Computed properties of Sc2S2Se (P-3m1)

The formula and the starting structure were drawn at random, so another structure may well be more stable.

How was it computed?
Structure relaxed by PBE+D3(BJ) in our DFT code. Also run on that structure: the hybrid HSE06 (VASP) and LAK (VASP). Relaxed separately: the machine-learned potential PET-OMat-S+D3(BJ).

Computing times, on virtual CPUs of a shared Intel Xeon (Granite Rapids) server
Method | k-points | One run
PBE+D3(BJ) (our DFT code) | 8×8×3 | 16 s on 1 CPU
LAK (VASP) | 8×8×3 | not given
HSE06 (VASP) | 4×4×2 | not given
PET-OMat-S+D3(BJ) | n/a | under 1 s on 1 CPU
One run is the wall time to compute the 5-atom cell from scratch, at fixed geometry with those k-points, plus any analysis of its bands, orbitals and charges, which differs between methods.

A machine-learned potential finds that this structure, once disturbed, distorts and gains at least 356 meV per atom. The formation energy's elemental references include the S8 molecule.

What does the calculation predict?
Band gap (eV): PBE+D3(BJ) gives 1.12, HSE06 gives 1.82, LAK gives 1.39
Formation energy (eV/atom): PBE+D3(BJ) gives −1.532, PET-OMat-S+D3(BJ) gives −1.525
Volume per atom (Å³): PBE+D3(BJ) gives 27.04, PET-OMat-S+D3(BJ) gives 26.89
Bulk modulus (GPa): PBE+D3(BJ) gives 28, PET-OMat-S+D3(BJ) gives 33
Harmonic-mean electron mass (m_e): LAK gives 1.301
Harmonic-mean hole mass (m_e): PBE+D3(BJ) gives 1.17, LAK gives 1.15

In PBE+D3(BJ) the gap is indirect; the valence edge is mainly Se p and Sc d; the conduction edge is mainly Sc d.

What is known of its stability?
At 0 K, PBE+D3(BJ) finds a vibration that is very soft or unstable.

Where are the atoms?
{"space_group": "P-3m1 (No. 164)", "abc_angstrom": [4.005, 4.005, 9.734], "angles": [90, 90, 120], "sites": [["S", "2d", 0.6667, 0.3333, 0.1588], ["Sc", "2c", 0, 0, 0.25], ["Se", "1b", 0, 0, 0.5]]}

Sc has 3 S at 2.48 and 1 Se at 2.43 Å.